Relaxed structures: Fm-3m Al(111) on P-3m1 TiSe2(0001)

19 cells of Al(111) on 12 of TiSe2(0001), with [5-3-2] along [1-100]; the film is strained by +0.2% and +0.2% in the plane and +0.0% along its normal. The learned potential PET-MAD placed the film on the substrate, for up to three pairs of terminations. DFT then relaxed up to 6 Å on each side of the interface, with the rest of the substrate held and the rest of the film rigid, and the same atoms of each slab alone.

The interface (Al114Se48Ti24), relaxed in r2SCAN+rVV10:
186
Lattice="0 12.2842 0 -10.6385 -6.1421 0 0 0 38.4" pbc="T T F"
Se -8.868 -5.119 7.65
Se -7.095 -2.048 7.65
Se -3.548 -2.048 7.65
Se -8.868 1.023 7.65
Se -5.322 1.023 7.65
Se -1.775 1.023 7.65
Se -7.095 4.095 7.65
Se -3.548 4.095 7.65
Se -0.002 4.095 7.65
Se -5.322 7.166 7.65
Se -1.775 7.166 7.65
Se -0.002 10.237 7.65
Ti -8.874 -3.082 9.169
Ti -7.101 -0.011 9.169
Ti -3.554 -0.011 9.169
Ti -8.874 3.06 9.169
Ti -5.327 3.06 9.169
Ti -1.781 3.06 9.169
Ti -7.101 6.131 9.169
Ti -3.554 6.131 9.169
Ti -0.008 6.131 9.169
Ti -5.327 9.202 9.169
Ti -1.781 9.202 9.169
Ti -0.008 12.273 9.169
Se -7.095 -4.092 10.69
Se -8.868 -1.021 10.69
Se -5.322 -1.021 10.69
Se -1.776 -1.021 10.69
Se -7.095 2.05 10.69
Se -3.549 2.05 10.69
Se -0.003 2.05 10.69
Se -8.868 5.121 10.69
Se -5.322 5.121 10.69
Se -1.776 5.121 10.69
Se -3.549 8.192 10.69
Se -0.003 8.192 10.69
Se -10.633 -2.084 13.555
Se -7.071 -2.058 13.609
Se -3.572 -2.051 13.646
Se -8.851 1.042 13.567
Se -5.296 1.028 13.643
Se -1.773 0.977 13.636
Se -3.564 4.068 13.612
Se -1.812 7.165 13.569
Se -0.011 10.237 13.619
Se -7.075 4.106 13.667
Se -8.851 7.122 13.658
Se -5.353 7.157 13.665
Ti -0.009 6.135 14.986
Ti -8.854 -3.08 15.062
Ti -7.089 0.016 15.07
Ti -1.761 3.041 15.059
Ti -8.872 3.078 15.091
Ti -10.634 6.106 15.147
Ti -3.563 6.116 15.085
Ti -1.798 9.198 15.088
Ti -5.34 -3.073 15.153
Ti -3.541 -0.017 15.159
Ti -5.305 3.067 15.155
Ti -7.096 6.126 15.201
Se -8.901 -1.006 16.587
Se -1.732 5.105 16.591
Se -0.02 8.128 16.605
Se -10.625 -4.059 16.652
Se -7.116 -4.047 16.72
Se -5.363 -1.005 16.706
Se -7.142 2.02 16.676
Se -3.497 2.048 16.701
Se -8.905 5.08 16.731
Se -5.269 5.089 16.73
Se -3.522 8.139 16.684
Se -1.78 11.212 16.714
Al -10.335 -3.367 19.195
Al -9.159 -0.765 19.158
Al -8.006 1.846 19.215
Al -2.516 2.476 19.241
Al -1.383 5.085 19.161
Al -3.046 7.392 19.234
Al -0.202 7.703 19.17
Al -7.5 -3.054 19.271
Al -6.343 -0.451 19.261
Al -9.705 4.128 19.323
Al -4.188 4.779 19.298
Al -1.893 9.971 19.308
Al -0.794 0.228 19.417
Al -5.259 2.165 19.441
Al -4.703 -2.675 19.454
Al -3.582 -0.097 19.461
Al -6.938 4.436 19.487
Al -8.626 6.682 19.461
Al -5.838 7.018 19.491
Al -10.488 -1.682 21.632
Al -9.379 0.889 21.633
Al -1.531 6.708 21.639
Al -8.815 -3.938 21.707
Al -7.708 -1.368 21.657
Al -4.914 -1.043 21.721
Al -2.087 -0.74 21.717
Al -6.589 1.218 21.69
Al -3.75 1.562 21.715
Al -0.956 1.886 21.68
Al -8.258 3.466 21.721
Al -5.43 3.82 21.741
Al -2.635 4.147 21.661
Al -9.926 5.733 21.734
Al -4.316 6.389 21.724
Al -6.032 8.654 21.744
Al -3.212 8.954 21.7
Al -0.412 9.277 21.669
Al -7.131 6.07 21.78
Al -10.13 -4.911 24.007
Al -9.01 -2.325 24.007
Al -6.21 -2.002 24.007
Al -3.411 -1.678 24.007
Al -7.89 0.261 24.007
Al -5.09 0.584 24.007
Al -2.291 0.908 24.007
Al -9.57 2.524 24.007
Al -6.77 2.847 24.007
Al -3.97 3.171 24.007
Al -1.171 3.494 24.007
Al -8.45 5.11 24.007
Al -5.65 5.434 24.007
Al -2.851 5.757 24.007
Al -0.051 6.08 24.007
Al -7.33 7.696 24.007
Al -4.53 8.02 24.007
Al -1.731 8.343 24.007
Al -0.611 10.929 24.007
Al -10.316 -3.295 26.304
Al -7.517 -2.972 26.304
Al -4.717 -2.648 26.304
Al -9.196 -0.709 26.304
Al -6.397 -0.385 26.304
Al -3.597 -0.062 26.304
Al -0.797 0.261 26.304
Al -8.076 1.877 26.304
Al -5.277 2.201 26.304
Al -2.477 2.524 26.304
Al -9.756 4.14 26.304
Al -6.957 4.464 26.304
Al -4.157 4.787 26.304
Al -1.357 5.11 26.304
Al -8.636 6.727 26.304
Al -5.837 7.05 26.304
Al -3.037 7.373 26.304
Al -0.238 7.696 26.304
Al -1.917 9.959 26.304
Al -8.821 -3.946 28.597
Al -10.5 -1.683 28.597
Al -7.701 -1.36 28.597
Al -4.901 -1.036 28.597
Al -2.102 -0.713 28.597
Al -9.381 0.903 28.597
Al -6.581 1.227 28.597
Al -3.781 1.55 28.597
Al -0.982 1.873 28.597
Al -8.261 3.489 28.597
Al -5.461 3.813 28.597
Al -2.662 4.136 28.597
Al -9.941 5.752 28.597
Al -7.141 6.076 28.597
Al -4.341 6.399 28.597
Al -1.542 6.722 28.597
Al -6.021 8.662 28.597
Al -3.221 8.985 28.597
Al -0.422 9.308 28.597
Al -10.13 -4.921 30.913
Al -9.01 -2.335 30.913
Al -6.211 -2.012 30.913
Al -3.411 -1.688 30.913
Al -7.89 0.251 30.913
Al -5.091 0.574 30.913
Al -2.291 0.898 30.913
Al -9.57 2.514 30.913
Al -6.771 2.837 30.913
Al -3.971 3.161 30.913
Al -1.171 3.484 30.913
Al -8.45 5.1 30.913
Al -5.651 5.423 30.913
Al -2.851 5.747 30.913
Al -0.051 6.07 30.913
Al -7.33 7.686 30.913
Al -4.531 8.01 30.913
Al -1.731 8.333 30.913
Al -0.611 10.919 30.913

The strained slab of Fm-3m Al(111) alone (Al114), relaxed in r2SCAN+rVV10:
114
Lattice="0 12.2842 0 -10.6385 -6.1421 0 0 0 25.6" pbc="T T F"
Al -10.298 -3.341 7.005
Al -7.499 -3.017 7.005
Al -4.699 -2.694 7.005
Al -9.178 -0.754 7.005
Al -6.379 -0.431 7.005
Al -3.579 -0.108 7.005
Al -0.78 0.215 7.005
Al -8.059 1.832 7.005
Al -5.259 2.155 7.005
Al -2.459 2.478 7.005
Al -9.738 4.095 7.005
Al -6.939 4.418 7.005
Al -4.139 4.741 7.005
Al -1.34 5.064 7.005
Al -8.619 6.681 7.005
Al -5.819 7.004 7.005
Al -3.019 7.327 7.005
Al -0.22 7.651 7.005
Al -1.9 9.914 7.005
Al -8.809 -3.974 9.354
Al -10.489 -1.711 9.354
Al -7.689 -1.388 9.354
Al -4.89 -1.065 9.354
Al -2.09 -0.741 9.354
Al -9.369 0.875 9.354
Al -6.57 1.198 9.354
Al -3.77 1.522 9.354
Al -0.971 1.845 9.354
Al -8.249 3.461 9.354
Al -5.45 3.784 9.354
Al -2.65 4.108 9.354
Al -9.929 5.724 9.354
Al -7.13 6.047 9.354
Al -4.33 6.371 9.354
Al -1.53 6.694 9.354
Al -6.01 8.634 9.354
Al -3.21 8.957 9.354
Al -0.411 9.28 9.354
Al -10.12 -4.938 11.652
Al -9 -2.352 11.652
Al -6.201 -2.029 11.652
Al -3.401 -1.706 11.652
Al -7.88 0.234 11.652
Al -5.081 0.557 11.652
Al -2.281 0.881 11.652
Al -9.56 2.497 11.652
Al -6.761 2.82 11.652
Al -3.961 3.143 11.652
Al -1.161 3.467 11.652
Al -8.44 5.083 11.652
Al -5.641 5.406 11.652
Al -2.841 5.73 11.652
Al -0.042 6.053 11.652
Al -7.321 7.669 11.652
Al -4.521 7.992 11.652
Al -1.721 8.316 11.652
Al -0.602 10.902 11.652
Al -10.307 -3.322 13.949
Al -7.507 -2.999 13.949
Al -4.707 -2.675 13.949
Al -9.187 -0.736 13.949
Al -6.387 -0.413 13.949
Al -3.588 -0.089 13.949
Al -0.788 0.234 13.949
Al -8.067 1.85 13.949
Al -5.268 2.174 13.949
Al -2.468 2.497 13.949
Al -9.747 4.113 13.949
Al -6.947 4.437 13.949
Al -4.148 4.76 13.949
Al -1.348 5.083 13.949
Al -8.627 6.699 13.949
Al -5.827 7.023 13.949
Al -3.028 7.346 13.949
Al -0.228 7.669 13.949
Al -1.908 9.932 13.949
Al -8.811 -3.973 16.242
Al -10.491 -1.71 16.242
Al -7.691 -1.387 16.242
Al -4.892 -1.063 16.242
Al -2.092 -0.74 16.242
Al -9.371 0.876 16.242
Al -6.572 1.199 16.242
Al -3.772 1.523 16.242
Al -0.972 1.846 16.242
Al -8.251 3.462 16.242
Al -5.452 3.786 16.242
Al -2.652 4.109 16.242
Al -9.931 5.725 16.242
Al -7.132 6.049 16.242
Al -4.332 6.372 16.242
Al -1.532 6.695 16.242
Al -6.012 8.635 16.242
Al -3.212 8.958 16.242
Al -0.412 9.281 16.242
Al -10.121 -4.948 18.558
Al -9.001 -2.362 18.558
Al -6.201 -2.039 18.558
Al -3.402 -1.716 18.558
Al -7.881 0.224 18.558
Al -5.081 0.547 18.558
Al -2.282 0.871 18.558
Al -9.561 2.487 18.558
Al -6.761 2.81 18.558
Al -3.962 3.133 18.558
Al -1.162 3.457 18.558
Al -8.441 5.073 18.558
Al -5.641 5.396 18.558
Al -2.842 5.72 18.558
Al -0.042 6.043 18.558
Al -7.321 7.659 18.558
Al -4.521 7.983 18.558
Al -1.722 8.306 18.558
Al -0.602 10.892 18.558
